Relaxed structures: Pm-3m RuAl(110) on Imma SiB3(100)

6 cells of RuAl(110) on 1 of SiB3(100), with [001] along [001]; the film is strained by +4.1% and −0.8% in the plane and −1.2% along its normal. The learned potential PET-MAD placed the film on the substrate, for up to three pairs of terminations. DFT then relaxed up to 6 Å on each side of the interface, with the rest of the substrate held and the rest of the film rigid, and the same atoms of each slab alone.

The interface (36 Al, 144 B, 36 Ru and 48 Si atoms), relaxed in r2SCAN+rVV10:
264
Lattice="6.1996 0 0 0 12.5422 0 0 0 50.4" pbc="T T F"
Si 0.878 3.12 7.22
Si 5.349 9.391 7.206
B 5.392 0.054 7.689
B 5.416 6.2 7.686
B 0.81 6.325 7.695
B 0.786 12.472 7.69
B 0.09 1.461 8.078
B 0.117 4.791 8.089
B 6.113 7.732 8.079
B 6.087 11.064 8.087
B 1.468 0.83 8.984
B 4.787 1.018 8.963
Si 3.071 1.993 8.987
Si 3.091 4.279 9.009
B 4.809 5.244 8.966
B 1.488 5.439 8.996
B 4.734 7.1 8.982
B 1.415 7.292 8.966
Si 3.13 8.266 8.981
Si 3.109 10.549 9.008
B 1.392 11.515 8.967
B 4.713 11.708 8.99
B 0.035 1.424 9.913
B 0.052 4.848 9.92
B 6.164 7.695 9.913
B 6.149 11.119 9.919
B 5.236 0.046 10.428
B 5.247 6.225 10.427
B 0.963 6.318 10.43
B 0.952 12.495 10.427
Si 0.398 3.131 10.962
Si 5.808 9.403 10.962
Si 2.701 3.131 11.257
Si 3.504 9.402 11.255
B 4.063 0.028 11.691
B 4.067 6.243 11.69
B 2.137 6.299 11.692
B 2.132 12.514 11.69
B 3.08 1.409 12.236
B 3.081 4.861 12.235
B 3.12 7.68 12.236
B 3.12 11.132 12.235
B 1.681 0.869 13.152
B 4.488 0.934 13.152
Si 6.184 1.94 13.152
Si 6.184 4.332 13.152
B 4.488 5.337 13.152
B 1.681 5.402 13.152
B 4.519 7.14 13.152
B 1.712 7.205 13.152
Si 0.016 8.211 13.152
Si 0.016 10.603 13.152
B 1.712 11.608 13.152
B 4.519 11.673 13.152
B 3.084 1.414 14.078
B 3.084 4.857 14.078
B 3.116 7.685 14.078
B 3.116 11.128 14.078
B 4.062 0.02 14.615
B 2.137 6.291 14.615
B 4.062 6.251 14.615
B 2.137 12.522 14.615
Si 2.706 3.136 15.088
Si 3.494 9.407 15.088
Si 0.394 3.136 15.392
Si 5.806 9.407 15.392
B 5.237 0.02 15.865
B 0.963 6.291 15.865
B 5.237 6.251 15.865
B 0.963 12.522 15.865
B 0.016 1.414 16.402
B 0.016 4.857 16.402
B 6.184 7.685 16.402
B 6.184 11.128 16.402
B 1.419 0.869 17.328
B 4.812 0.934 17.328
Si 3.116 1.94 17.328
Si 3.116 4.332 17.328
B 4.812 5.337 17.328
B 1.419 5.402 17.328
B 4.781 7.14 17.328
B 1.388 7.205 17.328
Si 3.084 8.211 17.328
Si 3.084 10.603 17.328
B 1.388 11.608 17.328
B 4.781 11.673 17.328
B 0.016 1.414 18.255
B 0.016 4.857 18.255
B 6.184 7.685 18.255
B 6.184 11.128 18.255
B 5.237 0.02 18.791
B 0.963 6.291 18.791
B 5.237 6.251 18.791
B 0.963 12.522 18.791
Si 0.394 3.136 19.264
Si 5.806 9.407 19.264
Si 2.706 3.136 19.569
Si 3.494 9.407 19.569
B 4.062 0.02 20.042
B 2.137 6.291 20.042
B 4.062 6.251 20.042
B 2.137 12.522 20.042
B 3.084 1.414 20.578
B 3.084 4.857 20.578
B 3.116 7.685 20.578
B 3.116 11.128 20.578
B 1.681 0.869 21.505
B 4.488 0.934 21.505
Si 6.184 1.94 21.505
Si 6.184 4.332 21.505
B 4.488 5.337 21.505
B 1.681 5.402 21.505
B 4.519 7.14 21.505
B 1.712 7.205 21.505
Si 0.016 8.211 21.505
Si 0.016 10.603 21.505
B 1.712 11.608 21.505
B 4.519 11.673 21.505
B 3.084 1.414 22.431
B 3.084 4.857 22.431
B 3.116 7.685 22.431
B 3.116 11.128 22.431
B 4.062 0.02 22.967
B 2.137 6.291 22.967
B 4.062 6.251 22.967
B 2.137 12.522 22.967
Si 2.706 3.136 23.441
Si 3.494 9.407 23.441
Si 0.394 3.136 23.745
Si 5.806 9.407 23.745
B 5.237 0.02 24.218
B 0.963 6.291 24.218
B 5.237 6.251 24.218
B 0.963 12.522 24.218
B 0.016 1.414 24.755
B 0.016 4.857 24.755
B 6.184 7.685 24.755
B 6.184 11.128 24.755
B 1.419 0.869 25.681
B 4.812 0.934 25.681
Si 3.116 1.94 25.681
Si 3.116 4.332 25.681
B 4.812 5.337 25.681
B 1.419 5.402 25.681
B 4.781 7.14 25.681
B 1.388 7.205 25.681
Si 3.084 8.211 25.681
Si 3.084 10.603 25.681
B 1.388 11.608 25.681
B 4.781 11.673 25.681
B 0.013 1.407 26.614
B 0.013 4.865 26.616
B 6.181 7.712 26.61
B 6.183 11.101 26.614
B 0.953 6.318 27.14
B 5.248 6.281 27.139
B 0.954 12.496 27.141
B 5.249 12.534 27.14
Si 0.405 3.136 27.563
Si 5.86 9.404 27.718
Si 2.721 3.14 27.879
Si 3.512 9.41 27.991
B 2.122 6.327 28.388
B 4.081 6.308 28.384
B 2.124 12.494 28.389
B 4.084 12.513 28.385
B 3.123 1.398 28.834
B 3.12 4.882 28.838
B 3.11 7.688 29.017
B 3.114 11.133 29.021
B 1.664 0.939 29.7
B 1.659 5.346 29.703
B 4.534 0.97 29.757
B 4.532 5.313 29.759
B 4.568 7.122 29.905
B 4.572 11.705 29.909
B 1.741 7.115 29.982
B 1.747 11.714 29.984
Si 0.102 8.198 30.174
Si 0.106 10.659 30.244
Si 6.188 1.922 30.315
Si 6.186 4.365 30.324
B 3.075 1.398 30.622
B 3.071 4.891 30.625
B 3.148 7.669 30.889
Si 4.279 9.409 30.9
B 3.152 11.157 30.892
B 4.304 0.221 31.286
B 1.535 0.529 31.304
B 1.532 5.762 31.305
B 4.305 6.066 31.286
Si 3.059 3.143 31.478
Ru 6.08 9.418 32.419
Ru 6.119 0.956 32.679
Ru 6.118 5.33 32.682
Ru 2.965 9.414 32.66
Ru 3.003 1.184 32.812
Ru 3.002 5.102 32.812
Al 1.423 7.41 32.932
Al 1.426 11.42 32.934
Al 4.564 7.38 33.025
Al 4.562 11.448 33.025
Al 1.257 3.143 33.152
Al 4.766 3.143 33.178
Ru 2.973 7.326 34.924
Al 1.44 9.414 34.934
Al 4.516 9.414 34.925
Ru 2.973 11.502 34.924
Al 1.445 1.022 35.002
Al 4.536 1.023 35.028
Ru 2.992 3.143 35.013
Al 1.445 5.264 35.002
Al 4.535 5.263 35.027
Ru 6.093 7.354 34.954
Ru 6.093 11.474 34.953
Ru 6.104 3.143 35.105
Al 4.535 7.337 37.05
Ru 2.989 9.414 37.036
Ru 6.084 9.414 37.042
Al 4.536 11.49 37.05
Ru 2.988 1.027 37.075
Ru 6.093 1.041 37.064
Al 1.481 3.143 37.11
Al 4.505 3.143 37.11
Ru 6.093 5.244 37.064
Ru 2.988 5.258 37.075
Al 1.44 7.339 37.057
Al 1.439 11.488 37.057
Al 1.44 1.053 39.133
Al 4.54 1.053 39.133
Ru 2.99 3.144 39.148
Ru 6.09 3.144 39.148
Al 1.44 5.234 39.133
Al 4.54 5.234 39.133
Ru 2.99 7.324 39.148
Ru 6.09 7.324 39.148
Al 1.44 9.414 39.133
Al 4.54 9.414 39.133
Ru 2.99 11.505 39.148
Ru 6.09 11.505 39.148
Ru 2.991 1.05 41.185
Ru 6.091 1.05 41.185
Al 1.441 3.141 41.23
Al 4.541 3.141 41.23
Ru 2.991 5.231 41.185
Ru 6.091 5.231 41.185
Al 1.441 7.322 41.23
Al 4.541 7.322 41.23
Ru 2.991 9.412 41.185
Ru 6.091 9.412 41.185
Al 1.441 11.502 41.23
Al 4.541 11.502 41.23
Al 1.443 1.052 43.22
Al 4.542 1.052 43.22
Al 1.443 5.233 43.22
Al 4.542 5.233 43.22
Al 1.443 9.414 43.22
Al 4.542 9.414 43.22
Ru 2.992 3.143 43.263
Ru 6.092 3.143 43.263
Ru 2.992 7.324 43.263
Ru 6.092 7.324 43.263
Ru 2.992 11.505 43.263
Ru 6.092 11.505 43.263

The slab of Imma SiB3(100) alone (144 B and 48 Si atoms), relaxed in r2SCAN+rVV10:
192
Lattice="6.1996 0 0 0 12.5422 0 0 0 38.4" pbc="T T F"
Si 0.878 3.12 7.008
Si 5.349 9.391 6.993
B 5.392 0.054 7.476
B 5.416 6.2 7.473
B 0.81 6.325 7.482
B 0.786 12.472 7.477
B 0.09 1.461 7.865
B 0.117 4.791 7.877
B 6.113 7.732 7.867
B 6.087 11.064 7.874
B 1.468 0.83 8.771
B 4.787 1.018 8.75
Si 3.071 1.993 8.774
Si 3.091 4.279 8.797
B 4.809 5.244 8.753
B 1.488 5.439 8.783
B 4.734 7.1 8.77
B 1.415 7.292 8.753
Si 3.13 8.266 8.768
Si 3.109 10.549 8.795
B 1.392 11.515 8.754
B 4.713 11.708 8.778
B 0.035 1.424 9.7
B 0.052 4.848 9.708
B 6.164 7.695 9.701
B 6.149 11.119 9.706
B 5.236 0.046 10.216
B 5.247 6.225 10.214
B 0.963 6.318 10.217
B 0.952 12.495 10.215
Si 0.398 3.131 10.749
Si 5.808 9.403 10.749
Si 2.701 3.131 11.044
Si 3.504 9.402 11.042
B 4.063 0.028 11.478
B 4.067 6.243 11.477
B 2.137 6.299 11.479
B 2.132 12.514 11.477
B 3.08 1.409 12.023
B 3.081 4.861 12.023
B 3.12 7.68 12.023
B 3.12 11.132 12.023
B 1.681 0.869 12.939
B 4.488 0.934 12.939
Si 6.184 1.94 12.939
Si 6.184 4.332 12.939
B 4.488 5.337 12.939
B 1.681 5.402 12.939
B 4.519 7.14 12.939
B 1.712 7.205 12.939
Si 0.016 8.211 12.939
Si 0.016 10.603 12.939
B 1.712 11.608 12.939
B 4.519 11.673 12.939
B 3.084 1.414 13.866
B 3.084 4.857 13.866
B 3.116 7.685 13.866
B 3.116 11.128 13.866
B 4.062 0.02 14.402
B 2.137 6.291 14.402
B 4.062 6.251 14.402
B 2.137 12.522 14.402
Si 2.706 3.136 14.875
Si 3.494 9.407 14.875
Si 0.394 3.136 15.18
Si 5.806 9.407 15.18
B 5.237 0.02 15.653
B 0.963 6.291 15.653
B 5.237 6.251 15.653
B 0.963 12.522 15.653
B 0.016 1.414 16.189
B 0.016 4.857 16.189
B 6.184 7.685 16.189
B 6.184 11.128 16.189
B 1.419 0.869 17.116
B 4.812 0.934 17.116
Si 3.116 1.94 17.116
Si 3.116 4.332 17.116
B 4.812 5.337 17.116
B 1.419 5.402 17.116
B 4.781 7.14 17.116
B 1.388 7.205 17.116
Si 3.084 8.211 17.116
Si 3.084 10.603 17.116
B 1.388 11.608 17.116
B 4.781 11.673 17.116
B 0.016 1.414 18.042
B 0.016 4.857 18.042
B 6.184 7.685 18.042
B 6.184 11.128 18.042
B 5.237 0.02 18.579
B 0.963 6.291 18.579
B 5.237 6.251 18.579
B 0.963 12.522 18.579
Si 0.394 3.136 19.052
Si 5.806 9.407 19.052
Si 2.706 3.136 19.356
Si 3.494 9.407 19.356
B 4.062 0.02 19.829
B 2.137 6.291 19.829
B 4.062 6.251 19.829
B 2.137 12.522 19.829
B 3.084 1.414 20.366
B 3.084 4.857 20.366
B 3.116 7.685 20.366
B 3.116 11.128 20.366
B 1.681 0.869 21.292
B 4.488 0.934 21.292
Si 6.184 1.94 21.292
Si 6.184 4.332 21.292
B 4.488 5.337 21.292
B 1.681 5.402 21.292
B 4.519 7.14 21.292
B 1.712 7.205 21.292
Si 0.016 8.211 21.292
Si 0.016 10.603 21.292
B 1.712 11.608 21.292
B 4.519 11.673 21.292
B 3.084 1.414 22.218
B 3.084 4.857 22.218
B 3.116 7.685 22.218
B 3.116 11.128 22.218
B 4.062 0.02 22.755
B 2.137 6.291 22.755
B 4.062 6.251 22.755
B 2.137 12.522 22.755
Si 2.706 3.136 23.228
Si 3.494 9.407 23.228
Si 0.394 3.136 23.532
Si 5.806 9.407 23.532
B 5.237 0.02 24.005
B 0.963 6.291 24.005
B 5.237 6.251 24.005
B 0.963 12.522 24.005
B 0.016 1.414 24.542
B 0.016 4.857 24.542
B 6.184 7.685 24.542
B 6.184 11.128 24.542
B 1.419 0.869 25.468
B 4.812 0.934 25.468
Si 3.116 1.94 25.468
Si 3.116 4.332 25.468
B 4.812 5.337 25.468
B 1.419 5.402 25.468
B 4.781 7.14 25.468
B 1.388 7.205 25.468
Si 3.084 8.211 25.468
Si 3.084 10.603 25.468
B 1.388 11.608 25.468
B 4.781 11.673 25.468
B 0.018 1.417 26.388
B 0.018 4.855 26.388
B 6.181 7.688 26.388
B 6.181 11.126 26.388
B 5.237 0.021 26.935
B 0.963 6.292 26.935
B 5.237 6.25 26.935
B 0.962 12.521 26.935
Si 0.374 3.136 27.393
Si 5.828 9.407 27.394
Si 2.689 3.135 27.691
Si 3.513 9.406 27.691
B 4.056 0.027 28.208
B 4.056 6.244 28.208
B 2.145 6.299 28.207
B 2.144 12.514 28.207
B 3.075 1.424 28.71
B 3.076 4.846 28.71
B 3.125 7.696 28.71
B 3.125 11.117 28.71
B 1.636 0.858 29.667
B 4.508 0.98 29.665
Si 6.198 2.01 29.665
Si 6.199 4.259 29.665
B 4.508 5.29 29.665
B 1.636 5.412 29.667
B 4.564 7.131 29.668
B 1.693 7.252 29.665
Si 0.003 8.282 29.667
Si 0.002 10.53 29.666
B 1.692 11.56 29.665
B 4.564 11.682 29.667
B 3.045 1.476 30.559
B 3.046 4.794 30.559
B 3.155 7.748 30.56
B 3.154 11.064 30.559
B 3.897 0.047 30.975
B 3.897 6.223 30.975
B 2.304 6.319 30.975
B 2.303 12.493 30.975
Si 2.442 3.135 31.621
Si 3.759 9.406 31.62

The strained slab of Pm-3m RuAl(110) alone (36 Al and 36 Ru atoms), relaxed in r2SCAN+rVV10:
72
Lattice="6.1996 0 0 0 12.5422 0 0 0 24" pbc="T T F"
Ru 3.007 1.057 6.814
Ru 6.107 1.057 6.814
Ru 3.006 5.237 6.814
Ru 6.107 5.237 6.814
Ru 3.008 9.418 6.814
Ru 6.106 9.418 6.814
Al 1.457 3.147 6.858
Al 4.557 3.147 6.858
Al 1.457 7.328 6.858
Al 4.558 7.327 6.858
Al 1.457 11.508 6.858
Al 4.557 11.509 6.858
Al 1.457 1.055 8.865
Al 4.557 1.055 8.865
Ru 3.007 3.145 8.91
Ru 6.107 3.145 8.91
Al 1.457 5.236 8.865
Al 4.557 5.235 8.864
Ru 3.007 7.326 8.91
Ru 6.107 7.326 8.91
Al 1.457 9.416 8.864
Al 4.557 9.416 8.865
Ru 3.007 11.507 8.91
Ru 6.107 11.507 8.91
Ru 3.007 1.056 10.949
Ru 6.107 1.056 10.95
Ru 3.007 5.237 10.949
Ru 6.106 5.237 10.949
Ru 3.007 9.418 10.949
Ru 6.107 9.418 10.95
Al 1.457 3.147 10.966
Al 4.557 3.147 10.966
Al 1.457 7.328 10.966
Al 4.557 7.328 10.966
Al 1.457 11.508 10.966
Al 4.557 11.508 10.966
Al 1.457 1.057 13.027
Al 4.556 1.057 13.027
Ru 3.006 3.148 13.042
Ru 6.106 3.148 13.042
Al 1.457 5.238 13.027
Al 4.556 5.238 13.027
Ru 3.006 7.329 13.042
Ru 6.106 7.329 13.042
Al 1.457 9.419 13.027
Al 4.556 9.419 13.027
Ru 3.006 11.509 13.042
Ru 6.106 11.509 13.042
Ru 3.007 1.055 15.08
Ru 6.107 1.055 15.08
Al 1.457 3.145 15.124
Al 4.557 3.145 15.124
Ru 3.007 5.235 15.08
Ru 6.107 5.235 15.08
Al 1.457 7.326 15.124
Al 4.557 7.326 15.124
Ru 3.007 9.416 15.08
Ru 6.107 9.416 15.08
Al 1.457 11.507 15.124
Al 4.557 11.507 15.124
Al 1.459 1.057 17.114
Al 4.559 1.057 17.114
Al 1.459 5.237 17.114
Al 4.559 5.237 17.114
Al 1.459 9.418 17.114
Al 4.559 9.418 17.114
Ru 3.008 3.147 17.157
Ru 6.108 3.147 17.157
Ru 3.008 7.328 17.157
Ru 6.108 7.328 17.157
Ru 3.008 11.509 17.157
Ru 6.108 11.509 17.157

The interface (36 Al, 144 B, 36 Ru and 48 Si atoms), relaxed in r2SCAN+rVV10:
264
Lattice="6.1996 0 0 0 12.5422 0 0 0 50.4" pbc="T T F"
Si 3.209 9.412 6.942
Si 5.437 9.404 7.478
B 0.766 0.062 7.857
B 5.363 0.109 7.91
B 0.764 6.2 7.856
B 5.361 6.152 7.911
B 6.125 7.674 8.226
B 6.126 11.131 8.227
B 0.007 1.439 8.374
B 0.007 4.824 8.372
Si 3.087 8.169 8.964
Si 3.088 10.624 9.002
B 1.397 7.182 9.127
B 1.399 11.622 9.129
B 1.453 0.928 9.167
B 4.759 1.021 9.221
Si 3.089 2.025 9.2
Si 3.087 4.229 9.204
B 4.755 5.235 9.219
B 1.454 5.333 9.167
B 4.716 7.076 9.193
B 4.718 11.726 9.194
B 0.025 1.46 10.14
B 0.023 4.801 10.138
B 6.17 7.659 10.064
B 6.172 11.147 10.067
B 5.245 0.045 10.643
B 5.244 6.218 10.64
B 0.966 6.275 10.614
B 0.968 12.529 10.616
Si 5.812 9.402 11.089
Si 0.419 3.131 11.186
Si 3.485 9.407 11.347
Si 2.733 3.134 11.46
B 4.063 0.021 11.887
B 4.062 6.246 11.886
B 2.141 6.293 11.876
B 2.143 12.517 11.877
B 3.083 1.411 12.435
B 3.082 4.859 12.437
B 3.12 7.692 12.408
B 3.121 11.119 12.413
B 1.681 0.869 13.34
B 4.488 0.934 13.34
Si 6.184 1.94 13.34
Si 6.184 4.332 13.34
B 4.488 5.337 13.34
B 1.681 5.402 13.34
B 4.519 7.14 13.34
B 1.712 7.205 13.34
Si 0.016 8.211 13.34
Si 0.016 10.603 13.34
B 1.712 11.608 13.34
B 4.519 11.673 13.34
B 3.084 1.414 14.266
B 3.084 4.857 14.266
B 3.116 7.685 14.266
B 3.116 11.128 14.266
B 4.062 0.02 14.803
B 2.137 6.291 14.803
B 4.062 6.251 14.803
B 2.137 12.522 14.803
Si 2.706 3.136 15.276
Si 3.494 9.407 15.276
Si 0.394 3.136 15.58
Si 5.806 9.407 15.58
B 5.237 0.02 16.053
B 0.963 6.291 16.053
B 5.237 6.251 16.053
B 0.963 12.522 16.053
B 0.016 1.414 16.59
B 0.016 4.857 16.59
B 6.184 7.685 16.59
B 6.184 11.128 16.59
B 1.419 0.869 17.516
B 4.812 0.934 17.516
Si 3.116 1.94 17.516
Si 3.116 4.332 17.516
B 4.812 5.337 17.516
B 1.419 5.402 17.516
B 4.781 7.14 17.516
B 1.388 7.205 17.516
Si 3.084 8.211 17.516
Si 3.084 10.603 17.516
B 1.388 11.608 17.516
B 4.781 11.673 17.516
B 0.016 1.414 18.443
B 0.016 4.857 18.443
B 6.184 7.685 18.443
B 6.184 11.128 18.443
B 5.237 0.02 18.979
B 0.963 6.291 18.979
B 5.237 6.251 18.979
B 0.963 12.522 18.979
Si 0.394 3.136 19.452
Si 5.806 9.407 19.452
Si 2.706 3.136 19.757
Si 3.494 9.407 19.757
B 4.062 0.02 20.23
B 2.137 6.291 20.23
B 4.062 6.251 20.23
B 2.137 12.522 20.23
B 3.084 1.414 20.766
B 3.084 4.857 20.766
B 3.116 7.685 20.766
B 3.116 11.128 20.766
B 1.681 0.869 21.693
B 4.488 0.934 21.693
Si 6.184 1.94 21.693
Si 6.184 4.332 21.693
B 4.488 5.337 21.693
B 1.681 5.402 21.693
B 4.519 7.14 21.693
B 1.712 7.205 21.693
Si 0.016 8.211 21.693
Si 0.016 10.603 21.693
B 1.712 11.608 21.693
B 4.519 11.673 21.693
B 3.084 1.414 22.619
B 3.084 4.857 22.619
B 3.116 7.685 22.619
B 3.116 11.128 22.619
B 4.062 0.02 23.155
B 2.137 6.291 23.155
B 4.062 6.251 23.155
B 2.137 12.522 23.155
Si 2.706 3.136 23.628
Si 3.494 9.407 23.628
Si 0.394 3.136 23.933
Si 5.806 9.407 23.933
B 5.237 0.02 24.406
B 0.963 6.291 24.406
B 5.237 6.251 24.406
B 0.963 12.522 24.406
B 0.016 1.414 24.943
B 0.016 4.857 24.943
B 6.184 7.685 24.943
B 6.184 11.128 24.943
B 1.419 0.869 25.869
B 4.812 0.934 25.869
Si 3.116 1.94 25.869
Si 3.116 4.332 25.869
B 4.812 5.337 25.869
B 1.419 5.402 25.869
B 4.781 7.14 25.869
B 1.388 7.205 25.869
Si 3.084 8.211 25.869
Si 3.084 10.603 25.869
B 1.388 11.608 25.869
B 4.781 11.673 25.869
B 0.015 1.394 26.79
B 0.015 4.878 26.79
B 6.181 7.719 26.801
B 6.181 11.094 26.801
B 0.956 6.331 27.33
B 5.237 6.292 27.333
B 0.956 12.483 27.33
B 5.237 12.521 27.333
Si 0.385 3.136 27.735
Si 5.855 9.407 27.9
Si 2.698 3.136 28.051
Si 3.529 9.408 28.178
B 4.046 6.334 28.584
B 2.134 6.377 28.582
B 2.134 12.438 28.582
B 4.046 12.481 28.584
B 3.071 1.366 29.005
B 3.07 4.907 29.005
B 3.103 7.743 29.215
B 3.103 11.072 29.215
Si 6.165 1.887 29.839
Si 6.165 4.387 29.838
B 1.652 0.845 29.953
B 4.482 0.914 29.956
B 1.652 5.428 29.953
B 4.482 5.359 29.956
B 1.669 7.221 30.114
B 4.522 7.162 30.125
B 1.669 11.594 30.114
B 4.522 11.654 30.125
Si 6.186 8.226 30.508
Si 6.186 10.589 30.508
B 3.069 1.446 30.806
B 3.069 4.827 30.806
B 3.1 7.745 31.113
B 3.1 11.071 31.114
B 2.15 0.11 31.436
B 4.022 0.146 31.446
B 4.021 6.128 31.446
B 2.15 6.164 31.436
Si 2.617 3.137 31.67
Si 0.231 3.137 31.764
Ru 3.077 9.408 32.751
Ru 6.173 9.408 32.811
Ru 6.156 1.077 33.104
Ru 6.156 5.197 33.104
Ru 3.071 1.136 33.153
Ru 3.071 5.138 33.154
Al 1.495 7.405 33.182
Al 4.637 7.412 33.18
Al 1.495 11.412 33.182
Al 4.637 11.404 33.18
Al 4.625 3.137 33.485
Al 1.495 3.137 33.735
Al 1.574 9.408 35.087
Al 4.555 9.408 35.087
Ru 3.063 7.312 35.2
Ru 6.163 7.384 35.211
Ru 6.163 11.432 35.212
Ru 3.063 11.504 35.2
Al 1.469 0.975 35.27
Al 4.653 0.983 35.252
Al 1.469 5.299 35.27
Al 4.653 5.29 35.252
Ru 3.104 3.137 35.457
Ru 6.115 3.137 35.457
Ru 3.062 1.016 37.331
Ru 6.161 1.014 37.348
Ru 3.062 5.259 37.331
Ru 6.161 5.26 37.348
Al 1.514 7.35 37.315
Al 4.609 7.347 37.314
Ru 3.063 9.408 37.285
Ru 6.16 9.408 37.288
Al 1.514 11.467 37.316
Al 4.609 11.469 37.314
Al 1.506 3.137 37.431
Al 4.615 3.137 37.462
Al 1.511 1.047 39.41
Al 4.611 1.047 39.41
Ru 3.061 3.138 39.425
Ru 6.161 3.138 39.425
Al 1.511 5.228 39.41
Al 4.611 5.228 39.41
Ru 3.061 7.318 39.425
Ru 6.161 7.318 39.425
Al 1.511 9.408 39.41
Al 4.611 9.408 39.41
Ru 3.061 11.499 39.425
Ru 6.161 11.499 39.425
Ru 3.062 1.044 41.463
Ru 6.162 1.044 41.463
Al 1.511 3.135 41.507
Al 4.611 3.135 41.507
Ru 3.062 5.225 41.463
Ru 6.162 5.225 41.463
Al 1.511 7.316 41.507
Al 4.611 7.316 41.507
Ru 3.062 9.406 41.463
Ru 6.162 9.406 41.463
Al 1.511 11.496 41.507
Al 4.611 11.496 41.507
Al 1.513 1.046 43.497
Al 4.613 1.046 43.497
Ru 3.063 3.137 43.54
Ru 6.162 3.137 43.54
Al 1.513 5.227 43.497
Al 4.613 5.227 43.497
Ru 3.063 7.318 43.54
Ru 6.162 7.318 43.54
Al 1.513 9.408 43.497
Al 4.613 9.408 43.497
Ru 3.063 11.499 43.54
Ru 6.162 11.499 43.54
